Relaxed structures from a DFT study of N on O's site in amorphous In-Ga-Zn oxide (In:Ga:Zn = 4:2:3)

They can include metastable forms and reference structures, such as a clean host or a free molecule. Learned potentials proposed many of the starting structures, and made any amorphous part.

A periodic cell (Ga16In32O96Zn24), relaxed in r2SCAN:
168
Lattice="13.0016 0 0 0 13.0016 0 0 0 13.0016" pbc="T T T"
Zn 11.537 6.52 0.05
O 0.409 9.731 0.109
Ga 11.637 10.289 0.088
In 7.499 10.768 0.208
O 7.878 8.705 0.288
In 5.21 1.98 0.461
O 1.367 12.682 0.513
O 9.715 6.316 0.615
O 12.218 1.828 0.653
O 4.405 7.925 0.831
O 11.189 11.976 0.77
Zn 9.331 4.426 0.911
Ga 2.389 3.795 1.108
O 5.7 5.167 1.075
O 2.744 5.592 1.189
Ga 4.229 9.74 1.182
Ga 12.384 3.546 1.301
Zn 12.61 0.104 1.457
O 12.746 7.092 1.457
O 10.779 9.397 1.462
O 5.721 10.747 1.467
O 3.67 2.643 1.656
Ga 4.338 6.312 1.757
In 8.905 7.768 1.886
O 6.123 0.973 1.953
In 8.148 0.957 1.953
O 8.211 11.712 2.013
O 8.278 3.29 2.238
O 10.931 4.179 2.189
O 2.88 10.344 2.229
Zn 2.047 12.092 2.237
O 0.907 3.995 2.258
Zn 1.192 6.24 2.341
Zn 5.1 12.406 2.342
Ga 12.051 8.428 2.436
Zn 9.953 10.967 2.424
In 6.689 4.571 2.931
O 7.62 6.494 2.981
O 3.396 0.063 3.113
O 9.748 0.864 3.208
O 0.302 12.384 3.249
O 2.383 7.407 3.341
O 10.655 7.555 3.353
O 8.669 9.335 3.375
Zn 11.101 5.697 3.465
O 4.866 6.156 3.522
Zn 2.064 9.249 3.549
O 0.099 9.478 3.503
Zn 3.917 1.977 3.563
In 10.041 2.917 3.637
In 7.207 10.732 3.834
O 5.476 3.142 3.899
O 12.223 2.377 4.146
O 12.932 5.819 4.157
O 10.693 11.134 4.249
O 5.621 11.967 4.173
Ga 12.514 11.028 4.311
Zn 0.614 0.928 4.445
In 0.75 3.896 4.482
O 2.135 2.355 4.599
In 6.51 7.159 4.63
O 9.9 4.784 4.657
O 6.175 9.202 4.83
In 3.286 6.613 4.967
In 9.829 8.607 4.983
In 3.659 12.14 5.047
O 6.938 4.883 5.248
In 9.919 12.961 5.177
O 2.943 10.068 5.256
O 7.978 12.081 5.435
O 4.525 1.069 5.47
O 9.81 2.105 5.597
Zn 6.329 0.214 5.669
Ga 5.926 3.317 5.653
O 2.102 5.154 5.78
O 1.825 0.009 5.902
O 12.053 0.31 5.899
Ga 8.661 5.276 5.875
O 8.413 7.173 5.867
Ga 11.627 2.197 6.1
In 12.936 6.492 6.111
O 4.872 7.257 6.135
O 12.978 10.638 6.122
O 12.614 3.763 6.316
O 11.422 7.945 6.269
In 4.85 9.476 6.432
In 2.89 1.83 6.541
O 1.538 7.794 6.531
O 6.886 2.018 6.659
Ga 1.812 9.645 6.706
O 9.377 9.756 6.714
O 4.926 11.593 6.844
O 4.642 3.485 6.993
Ga 0.493 12.309 7.009
Zn 3.068 4.581 7.344
Zn 8.536 11.451 7.301
O 9.389 0.196 7.461
In 8.857 2.329 7.522
O 8.886 4.44 7.469
In 11.522 9.569 7.587
In 8.237 8.241 7.751
O 11.089 2.334 8.03
O 1.897 3.086 8.045
Zn 5.402 6.958 8.038
O 3.255 9.034 7.998
O 6.207 8.956 7.981
O 1.676 11.033 7.953
O 12.942 5.889 8.161
O 3.722 1 8.339
In 12.849 3.71 8.357
Ga 4.698 12.463 8.439
O 0.038 0.266 8.476
O 3.767 6.025 8.531
O 7.203 6.59 8.518
In 5.629 2.348 8.609
In 1.849 7.195 8.689
O 11.031 11.174 8.811
In 10.955 0.351 8.911
O 9.951 8.356 9.05
O 12.959 8.529 8.966
O 6.19 0.337 9.114
O 8.016 10.786 9.123
O 7.562 3.039 9.419
In 8.239 5.101 9.427
In 11.508 6.931 9.435
Ga 2.634 10.203 9.393
Zn 2.654 2.086 9.629
O 4.263 11.152 9.734
In 6.145 9.979 9.808
O 4.2 3.291 9.939
O 10.216 5.424 9.937
Zn 0.589 12.471 10.113
Ga 3.632 5.005 10.154
O 1.898 5.554 10.218
In 9.821 10.174 10.204
Zn 7.623 12.515 10.166
O 9.16 0.698 10.311
O 12.579 3.58 10.392
O 2.418 8.413 10.454
O 1.398 10.858 10.684
O 1.64 1.001 10.798
O 11.84 0.351 10.991
O 5.889 8.363 11.014
In 0.34 8.905 11.114
Zn 10.909 4.265 11.269
O 12.496 6.919 11.329
In 8.111 2.313 11.374
O 7.438 5.684 11.417
O 11.375 9.61 11.422
O 6.473 11.391 11.431
Zn 0.587 5.139 11.45
O 4.498 5.821 11.551
In 0.002 2.012 11.691
In 4.009 7.943 11.748
Zn 4.603 11.777 11.749
O 9.165 11.157 11.919
Zn 7.375 7.485 11.982
O 6.285 3.107 12.152
In 10.134 13 12.193
O 9.577 3.418 12.261
Ga 5.996 4.935 12.268
O 3.643 10.169 12.446
O 4.228 0.439 12.52
Zn 2.452 1.079 12.634
O 1.77 2.994 12.581
Zn 1.821 10.966 12.669
O 12.299 4.63 12.791
O 8.382 0.864 12.911

A periodic cell (Ga16In32O96Zn24), relaxed in r2SCAN:
168
Lattice="13.0016 0 0 0 13.0016 0 0 0 13.0016" pbc="T T T"
O 8.537 0.976 0.039
O 7.887 8.672 0.234
In 7.545 10.74 0.261
O 3.375 2.557 0.484
O 9.77 6.216 0.61
O 1.344 12.52 0.609
Zn 9.645 4.23 0.652
O 12.488 1.726 0.87
Ga 2.317 3.973 0.852
O 4.436 7.979 0.863
O 11.149 11.898 0.896
O 5.672 5.282 1.104
O 2.741 5.729 1.103
Ga 4.253 9.777 1.214
O 12.638 6.998 1.45
O 10.655 9.304 1.456
O 5.755 10.755 1.514
Zn 12.629 12.909 1.526
O 6.041 1.218 1.744
Ga 4.327 6.378 1.772
In 8.908 7.73 1.851
In 8.057 1.088 2.022
O 8.194 11.801 2.004
Ga 12.646 3.077 2.081
O 11.108 4.095 2.085
Zn 5.041 12.606 2.089
O 8.419 3.338 2.214
Zn 1.145 6.155 2.303
O 2.873 10.331 2.256
O 1.218 4.016 2.426
Ga 12.002 8.415 2.397
Zn 9.926 11.014 2.443
Zn 2.053 12.066 2.357
In 6.762 4.545 2.808
O 7.581 6.523 2.911
O 3.356 0.221 3.093
O 9.635 0.949 3.348
Zn 11.135 5.69 3.288
O 8.605 9.386 3.297
O 2.139 7.357 3.437
O 10.646 7.552 3.387
O 0.335 12.371 3.386
O 4.761 6.291 3.542
Zn 2.011 9.223 3.537
O 0.038 9.479 3.465
In 10.089 2.964 3.74
In 7.088 10.774 3.71
Zn 3.99 1.953 3.779
O 12.443 2.443 3.84
O 5.364 3.269 3.889
O 5.607 12.159 3.995
O 12.882 5.665 4.285
O 10.68 11.163 4.275
Ga 12.5 11.001 4.359
Zn 0.628 0.952 4.578
O 9.938 4.862 4.595
In 6.465 7.189 4.551
In 0.908 3.898 4.739
O 6.036 9.233 4.681
O 2.224 2.322 4.772
In 9.764 8.768 4.922
In 3.224 6.648 4.988
In 3.685 12.149 4.972
O 6.953 4.958 5.099
O 2.855 10.085 5.197
In 9.885 12.993 5.241
O 7.945 12.024 5.395
Zn 6.441 0.312 5.492
O 4.572 1.048 5.586
Ga 6.063 3.355 5.616
O 10.118 2.169 5.731
Ga 8.658 5.372 5.774
O 8.379 7.27 5.791
O 12.144 0.371 6.006
O 7.27 2.021 5.999
O 2.299 5.089 5.953
In 12.827 6.766 5.988
O 1.874 12.992 6.012
O 4.849 7.258 6.142
O 11.362 8.15 6.19
O 12.957 10.667 6.176
In 4.774 9.423 6.345
O 1.536 7.857 6.453
O 12.915 3.333 6.598
In 2.965 1.715 6.709
Ga 11.656 2.052 6.738
Ga 1.765 9.731 6.687
O 9.349 9.889 6.707
O 4.689 11.464 6.744
Ga 0.493 12.348 7.111
O 5.095 3.401 7.216
Zn 3.559 4.535 7.302
O 8.775 4.487 7.348
Zn 8.315 11.554 7.343
O 9.454 0.15 7.416
In 8.768 2.353 7.438
In 11.424 9.647 7.634
In 8.233 8.353 7.681
O 6.168 9.03 7.89
O 12.895 6.021 7.985
O 3.168 9.032 8.024
O 1.649 11.062 7.997
Zn 5.44 7.055 8.06
O 2.317 3.095 8.167
Ga 4.772 12.368 8.301
O 6.476 0.063 8.436
In 0.517 4.075 8.44
O 10.768 2.336 8.451
O 7.239 6.732 8.509
O 12.967 0.315 8.583
O 3.834 0.924 8.573
O 3.87 6.061 8.56
In 1.888 7.266 8.594
O 9.978 8.355 8.939
In 5.699 2.163 9.046
O 12.914 8.528 8.961
In 10.83 0.242 9.095
O 11.112 11.125 9.066
O 8.04 10.657 9.155
O 7.681 3.02 9.338
In 8.159 5.14 9.331
In 11.459 6.908 9.399
Ga 2.611 10.247 9.417
O 4.306 11.144 9.716
Zn 2.772 2.063 9.845
O 10.161 5.392 9.778
In 6.154 9.927 9.778
O 1.808 5.4 9.887
Zn 10.712 3.592 10.13
Ga 3.628 5.035 10.133
O 4.257 3.321 10.209
Zn 7.362 12.642 10.2
O 12.657 3.611 10.283
In 9.746 10.076 10.263
Zn 0.6 12.64 10.285
O 9.138 0.46 10.413
O 2.318 8.381 10.475
O 1.393 10.935 10.704
O 6.208 1.173 10.937
O 5.767 8.321 10.943
In 0.242 8.943 11.046
O 1.665 1.188 11.11
O 11.872 0.45 11.153
O 7.334 5.758 11.302
O 12.511 6.784 11.31
In 8.11 2.265 11.39
Zn 0.543 5.178 11.355
O 11.139 9.088 11.468
O 6.543 11.255 11.458
O 4.368 5.837 11.604
Zn 4.641 11.635 11.738
In 3.923 7.96 11.8
In 12.914 2.186 11.855
O 9.918 3.256 11.903
Zn 7.294 7.531 11.904
O 9.448 10.99 12.152
In 10.157 0.007 12.313
Ga 5.963 5.021 12.299
O 6.606 3.34 12.46
O 3.579 10.088 12.469
O 0.859 3.909 12.71
Zn 1.747 10.847 12.723
Zn 2.502 0.889 12.922
In 5.32 1.775 12.855
Zn 11.411 6.76 12.894
O 0.154 9.776 12.986
Ga 11.283 10.203 12.975
O 4.22 12.971 12.978

A periodic cell (Ga16In32NO95Zn24, charge +1), relaxed in r2SCAN:
168
Lattice="13.0016 0 0 0 13.0016 0 0 0 13.0016" pbc="T T T"
O 8.554 1.004 0.046
Ga 11.272 10.252 0.033
O 3.608 2.599 0.182
Ga 2.894 4.252 0.172
O 7.833 8.595 0.208
Zn 9.982 4.443 0.336
In 7.596 10.65 0.268
O 9.883 6.314 0.57
O 1.366 12.667 0.588
O 12.215 1.689 0.745
O 4.212 7.932 0.935
O 11.143 11.936 0.976
O 0.369 4.393 1.056
O 5.652 5.31 1.153
O 12.73 7.234 1.325
Ga 4.213 9.762 1.261
O 10.639 9.352 1.516
O 5.768 10.666 1.52
Zn 12.633 12.959 1.543
O 2.816 5.371 1.594
O 6.048 1.147 1.729
In 8.875 7.717 1.841
Ga 12.399 3.064 1.925
Ga 4.31 6.385 1.928
O 8.196 11.769 1.98
Zn 4.999 12.569 2.035
In 8.065 1.024 2.054
O 10.835 4.034 2.145
Zn 1.12 6.215 2.152
O 2.903 10.394 2.341
Zn 2.048 12.099 2.319
Ga 11.976 8.438 2.446
Zn 9.932 11.039 2.488
O 8.111 3.13 2.612
In 6.681 4.59 2.912
O 7.621 6.506 2.988
O 3.33 0.277 3.072
O 9.741 0.925 3.313
Zn 11.069 5.657 3.315
O 8.591 9.361 3.314
O 2.227 7.355 3.356
O 10.649 7.526 3.403
O 0.344 12.382 3.376
Zn 2.019 9.217 3.548
O 0.057 9.476 3.504
O 12.816 2.556 3.628
In 7.035 10.724 3.622
Zn 4.027 1.975 3.734
O 4.848 6.281 3.654
In 9.818 3 3.801
O 5.573 12.121 3.924
O 5.32 3.328 3.985
O 12.96 5.66 4.147
O 10.685 11.115 4.329
Ga 12.516 11.009 4.367
Zn 0.775 1 4.492
O 10.008 4.867 4.727
In 6.522 7.19 4.667
O 6.038 9.219 4.686
O 2.335 2.446 4.787
In 0.926 3.932 4.855
In 3.69 12.143 4.935
In 3.22 6.703 5.007
In 9.715 8.802 4.97
O 7.004 4.955 5.215
O 2.881 10.101 5.205
O 7.955 12.071 5.246
In 9.932 12.982 5.21
Zn 6.462 0.331 5.325
O 4.64 1.036 5.501
O 10.137 2.143 5.727
Ga 6.085 3.371 5.668
O 12.203 0.405 5.906
Ga 8.704 5.403 5.881
In 12.834 6.843 5.859
O 8.424 7.286 5.868
O 1.932 0.078 5.975
O 2.267 5.171 6.031
O 11.413 8.275 6.09
O 7.194 1.978 6.188
O 4.813 7.286 6.206
O 12.984 10.707 6.187
O 1.545 7.899 6.386
In 4.802 9.445 6.353
O 12.906 3.312 6.609
In 3.132 1.739 6.676
Ga 1.768 9.768 6.679
O 4.728 11.501 6.716
Ga 11.68 1.998 6.753
O 9.215 9.904 6.851
Ga 0.534 12.394 7.036
O 5.061 3.456 7.231
Zn 8.17 11.567 7.182
Zn 3.559 4.617 7.327
O 9.429 0.093 7.396
In 8.825 2.357 7.444
O 8.921 4.47 7.417
In 11.424 9.648 7.662
O 12.928 6.016 7.858
In 8.246 8.269 7.874
O 6.174 9.025 7.903
O 1.741 11.174 7.931
O 2.366 3.002 8.147
O 3.114 9.046 8.059
Zn 5.406 7.128 8.154
O 7.188 6.542 8.324
Ga 4.956 12.245 8.338
O 10.778 2.256 8.45
In 0.593 4.073 8.408
O 12.873 0.235 8.525
O 4.239 0.934 8.54
In 1.854 7.303 8.582
O 3.865 6.095 8.65
O 6.784 11.849 8.662
O 10.203 8.244 8.804
O 12.986 8.573 8.927
In 10.774 0.137 9.105
In 5.719 2.439 9.085
O 10.957 11.013 9.188
O 7.732 3.036 9.349
In 11.558 6.794 9.316
In 8.194 5.158 9.364
Ga 2.599 10.321 9.371
Zn 2.868 1.978 9.782
O 1.754 5.36 9.825
In 6.126 9.898 9.802
O 4.266 11.159 9.763
O 10.184 5.37 9.866
Zn 10.781 3.555 10.021
O 7.974 8.945 10.061
O 4.223 3.363 10.208
O 12.715 3.566 10.238
Ga 3.558 5.057 10.165
Zn 0.571 12.637 10.23
In 9.795 9.765 10.41
Zn 7.399 12.632 10.391
O 9.142 0.465 10.451
O 2.231 8.294 10.534
O 1.387 10.943 10.653
O 6.258 1.187 10.798
O 5.457 8.21 10.836
O 1.727 1.146 11.029
In 0.239 8.951 11.034
O 11.895 0.441 11.118
O 7.16 5.818 11.228
O 12.569 6.772 11.203
In 8.203 2.29 11.386
Zn 0.506 5.158 11.356
O 6.569 11.212 11.506
Zn 7.276 7.72 11.576
O 11.144 8.859 11.691
In 12.99 2.161 11.832
O 10.036 3.248 11.843
Zn 4.633 11.558 11.755
O 4.014 5.52 11.927
In 3.758 7.974 11.884
O 9.564 10.987 12.152
In 10.227 0.048 12.371
O 6.682 3.338 12.43
Ga 6.006 5.021 12.385
O 3.513 10.1 12.533
Zn 1.728 10.988 12.664
In 5.479 1.684 12.808
N 1.02 3.974 12.783
Zn 11.431 7.088 12.786
Zn 2.605 0.95 12.857
O 0.127 9.958 12.893
O 4.272 12.934 12.969

A periodic cell (Ga16In32NO95Zn24, charge +1), relaxed in HSE06:
168
Lattice="13.0016 0 0 0 13.0016 0 0 0 13.0016" pbc="T T T"
O 8.581 0.986 0.014
Ga 11.268 10.239 0.031
O 3.615 2.593 0.195
Ga 2.907 4.246 0.164
O 7.838 8.593 0.224
In 7.598 10.635 0.27
Zn 9.922 4.412 0.409
O 9.849 6.299 0.608
O 1.389 12.644 0.585
O 12.276 1.708 0.747
O 4.222 7.932 0.942
O 11.151 11.939 0.943
O 0.402 4.397 1.031
O 5.687 5.304 1.154
O 12.716 7.244 1.338
Ga 4.217 9.759 1.267
O 10.649 9.357 1.524
O 5.767 10.668 1.505
Zn 12.649 12.952 1.511
O 2.841 5.395 1.564
O 6.081 1.127 1.703
Ga 12.444 3.08 1.925
Ga 4.353 6.374 1.91
In 8.866 7.714 1.857
In 8.086 1.028 2.003
O 8.204 11.754 1.966
Zn 5.024 12.566 2.049
Zn 1.159 6.258 2.088
O 10.877 4.025 2.174
O 2.906 10.378 2.346
Zn 2.062 12.095 2.322
O 8.156 3.169 2.494
Ga 11.967 8.438 2.47
Zn 9.946 11.036 2.487
In 6.716 4.581 2.897
O 7.591 6.517 2.985
O 3.349 0.264 3.085
O 9.694 0.95 3.312
O 8.617 9.364 3.334
Zn 11.088 5.651 3.379
O 2.143 7.353 3.416
O 10.639 7.523 3.413
O 0.357 12.391 3.366
O 0.043 9.5 3.504
O 12.899 2.581 3.613
Zn 2.005 9.225 3.559
In 7.071 10.735 3.629
Zn 4.023 1.988 3.737
O 4.811 6.324 3.655
In 9.792 3.008 3.773
O 5.367 3.309 3.95
O 5.583 12.096 3.936
O 12.916 5.65 4.261
O 10.703 11.18 4.318
Ga 12.523 11.033 4.372
Zn 0.801 1.016 4.47
O 9.924 4.856 4.698
In 6.5 7.187 4.653
O 6.085 9.22 4.678
O 2.374 2.494 4.805
In 0.935 3.944 4.892
In 3.703 12.154 4.946
In 3.203 6.715 5.013
In 9.702 8.756 4.989
In 9.931 0.002 5.192
O 6.964 4.971 5.201
O 2.909 10.093 5.233
O 7.968 12.078 5.237
Zn 6.478 0.343 5.301
O 4.652 1.036 5.497
O 10.139 2.155 5.699
Ga 6.074 3.373 5.656
O 1.94 0.111 5.947
O 12.216 0.435 5.899
Ga 8.659 5.4 5.877
In 12.854 6.858 5.924
O 8.398 7.277 5.876
O 2.28 5.186 6.036
O 11.42 8.286 6.1
O 7.208 1.996 6.156
O 4.784 7.337 6.195
O 0 10.72 6.191
In 4.849 9.472 6.312
O 1.548 7.913 6.449
O 12.899 3.323 6.626
In 3.153 1.75 6.665
Ga 11.668 2.015 6.739
Ga 1.782 9.776 6.703
O 4.733 11.5 6.722
O 9.201 9.871 6.845
Ga 0.531 12.425 7.004
O 5.048 3.45 7.214
Zn 8.204 11.561 7.166
O 9.442 0.103 7.364
In 8.825 2.363 7.418
O 8.858 4.459 7.399
Zn 3.545 4.617 7.354
In 11.41 9.63 7.678
O 12.921 6.015 7.901
In 8.23 8.266 7.886
O 6.151 9.034 7.91
O 1.799 11.26 7.867
O 2.348 2.979 8.127
Zn 5.387 7.134 8.133
O 3.031 9.065 8.19
O 7.173 6.554 8.336
Ga 5.004 12.265 8.326
O 10.762 2.252 8.429
In 0.585 4.062 8.421
O 12.848 0.185 8.523
O 4.272 0.941 8.521
O 3.858 6.099 8.669
In 1.833 7.317 8.662
O 6.811 11.844 8.652
O 10.19 8.23 8.805
O 12.963 8.566 8.972
In 10.765 0.135 9.077
In 5.718 2.445 9.086
O 10.9 11.004 9.162
O 7.716 3.031 9.339
In 11.528 6.778 9.329
Ga 2.613 10.481 9.322
In 8.162 5.149 9.353
Zn 2.868 1.972 9.761
O 1.758 5.299 9.813
O 10.149 5.349 9.8
In 6.128 9.899 9.805
O 4.298 11.208 9.757
Zn 10.765 3.553 10.043
O 7.972 8.951 10.056
O 4.217 3.358 10.177
O 12.697 3.544 10.237
Ga 3.558 5.055 10.175
Zn 0.546 12.632 10.245
O 9.153 0.46 10.431
In 9.797 9.745 10.413
Zn 7.403 12.631 10.388
O 1.401 10.921 10.63
O 2.126 8.018 10.714
O 6.267 1.187 10.794
O 5.449 8.249 10.871
O 1.726 1.143 11.022
O 11.895 0.457 11.119
In 0.235 8.882 11.07
O 7.143 5.817 11.22
O 12.487 6.717 11.214
Zn 0.511 5.157 11.343
In 8.196 2.282 11.377
O 6.588 11.201 11.505
Zn 7.268 7.72 11.582
O 11.131 8.846 11.7
In 0.009 2.169 11.831
Zn 4.663 11.546 11.775
O 9.979 3.28 11.85
O 4.046 5.468 11.932
In 3.756 7.985 11.902
O 9.566 10.969 12.142
In 10.227 0.015 12.33
O 6.671 3.321 12.412
Ga 6.005 5.003 12.376
O 3.518 10.097 12.536
Zn 1.728 10.968 12.65
Zn 2.616 0.939 12.845
In 5.476 1.681 12.805
N 1.037 3.98 12.781
Zn 11.392 7.068 12.813
O 0.118 9.959 12.861
O 4.285 12.941 12.955

A periodic cell (Ga16In32O96Zn24), relaxed in r2SCAN:
168
Lattice="13.0016 0 0 0 13.0016 0 0 0 13.0016" pbc="T T T"
Ga 11.273 10.212 0.037
O 7.847 8.632 0.187
In 7.583 10.68 0.255
O 3.398 2.549 0.515
Zn 9.701 4.262 0.631
O 9.804 6.225 0.643
O 1.348 12.548 0.623
O 12.49 1.726 0.868
Ga 2.339 3.971 0.868
O 4.4 7.982 0.925
O 11.136 11.93 0.952
O 5.697 5.264 1.109
O 2.752 5.729 1.11
Ga 4.244 9.78 1.272
O 12.621 7.053 1.432
O 10.634 9.335 1.52
O 5.763 10.752 1.517
Zn 12.625 12.925 1.56
O 6.053 1.247 1.701
Ga 4.349 6.355 1.79
In 8.852 7.723 1.824
In 8.07 1.084 1.983
O 8.199 11.799 1.963
Zn 5.019 12.645 2.026
Ga 12.661 3.081 2.072
O 11.118 4.087 2.085
O 8.429 3.324 2.185
Zn 1.125 6.186 2.259
O 1.217 4.036 2.423
O 2.908 10.355 2.355
Zn 2.028 12.054 2.371
Ga 11.953 8.401 2.458
Zn 9.907 11.015 2.487
In 6.797 4.541 2.818
O 7.565 6.524 2.947
O 3.331 0.255 3.052
O 9.63 0.946 3.334
Zn 11.093 5.698 3.27
O 8.569 9.388 3.301
O 10.589 7.548 3.422
O 0.327 12.363 3.417
O 2.098 7.349 3.454
O 0.028 9.479 3.482
O 4.751 6.249 3.567
Zn 1.994 9.216 3.569
In 7.014 10.749 3.605
Zn 3.977 1.984 3.733
In 10.105 2.954 3.723
O 12.452 2.439 3.832
O 5.419 3.236 3.888
O 5.57 12.166 3.925
O 12.839 5.66 4.293
O 10.66 11.141 4.328
Ga 12.486 10.985 4.391
Zn 0.645 0.964 4.582
O 9.909 4.84 4.573
In 6.45 7.169 4.601
O 5.985 9.218 4.619
In 0.891 3.91 4.745
O 2.239 2.352 4.763
In 3.67 12.154 4.932
In 3.206 6.655 4.992
In 9.671 8.791 4.972
O 6.976 4.929 5.13
O 2.856 10.1 5.218
In 9.885 12.986 5.231
Zn 6.435 0.341 5.327
O 7.924 12.055 5.257
O 4.59 1.066 5.507
Ga 6.067 3.353 5.63
O 10.123 2.143 5.727
Ga 8.677 5.378 5.798
O 8.376 7.264 5.832
In 12.809 6.831 5.945
O 1.898 0.024 6.028
O 12.152 0.357 5.995
O 2.275 5.093 5.966
O 11.389 8.28 6.09
O 7.182 1.97 6.167
O 4.812 7.272 6.154
O 12.969 10.676 6.204
In 4.793 9.443 6.323
O 1.533 7.875 6.447
O 12.937 3.281 6.615
In 3.047 1.72 6.679
Ga 1.779 9.741 6.713
O 4.707 11.507 6.703
Ga 11.664 2.016 6.752
O 9.192 9.888 6.851
Ga 0.508 12.344 7.099
O 5.064 3.466 7.21
Zn 8.138 11.55 7.184
Zn 3.53 4.588 7.313
O 9.385 0.087 7.401
In 8.808 2.373 7.433
O 8.897 4.487 7.359
In 11.423 9.621 7.669
O 12.939 5.99 7.918
In 8.236 8.245 7.86
O 6.171 9.026 7.858
O 1.687 11.098 8
Zn 5.38 7.13 8.12
O 3.156 9.035 8.053
O 2.358 2.996 8.175
O 7.157 6.54 8.337
Ga 4.889 12.251 8.334
In 0.574 4.044 8.429
O 4.187 0.941 8.537
O 10.761 2.256 8.458
O 12.879 0.211 8.587
O 3.838 6.075 8.591
In 1.88 7.282 8.603
O 6.734 11.87 8.643
O 10.209 8.202 8.798
O 12.981 8.522 8.982
In 10.763 0.136 9.079
In 5.678 2.453 9.08
O 10.963 11.005 9.17
O 7.708 3.045 9.318
In 8.21 5.163 9.348
In 11.574 6.775 9.375
Ga 2.588 10.243 9.438
In 6.141 9.954 9.748
Zn 2.833 1.978 9.828
O 10.205 5.329 9.826
O 4.23 11.168 9.767
O 1.782 5.363 9.87
O 7.992 8.997 9.996
Zn 10.749 3.521 10.126
Ga 3.597 5.082 10.185
O 4.191 3.352 10.26
O 12.693 3.545 10.262
Zn 0.562 12.596 10.285
O 9.124 0.448 10.413
In 9.824 9.74 10.396
Zn 7.357 12.666 10.373
O 2.285 8.349 10.526
O 1.352 10.902 10.707
O 6.211 1.208 10.78
O 5.525 8.327 10.823
O 1.709 1.118 11.08
In 0.25 8.878 11.091
O 11.871 0.427 11.156
O 7.35 5.852 11.255
O 12.572 6.718 11.29
In 8.141 2.289 11.372
Zn 0.55 5.113 11.374
Zn 7.312 7.766 11.527
O 6.568 11.246 11.494
O 4.356 5.832 11.659
O 11.138 8.811 11.698
In 12.955 2.131 11.848
Zn 4.635 11.583 11.759
O 9.948 3.223 11.914
In 3.853 7.953 11.877
O 9.572 10.946 12.14
O 6.583 3.379 12.326
Ga 6.029 5.121 12.295
In 10.17 12.992 12.322
O 3.539 10.111 12.545
O 0.913 3.842 12.696
Zn 1.727 10.891 12.703
In 5.331 1.826 12.819
Zn 11.353 6.94 12.825
O 4.274 0.003 12.933
Zn 2.532 0.886 12.934
O 8.489 0.932 12.982
O 0.128 9.846 12.967
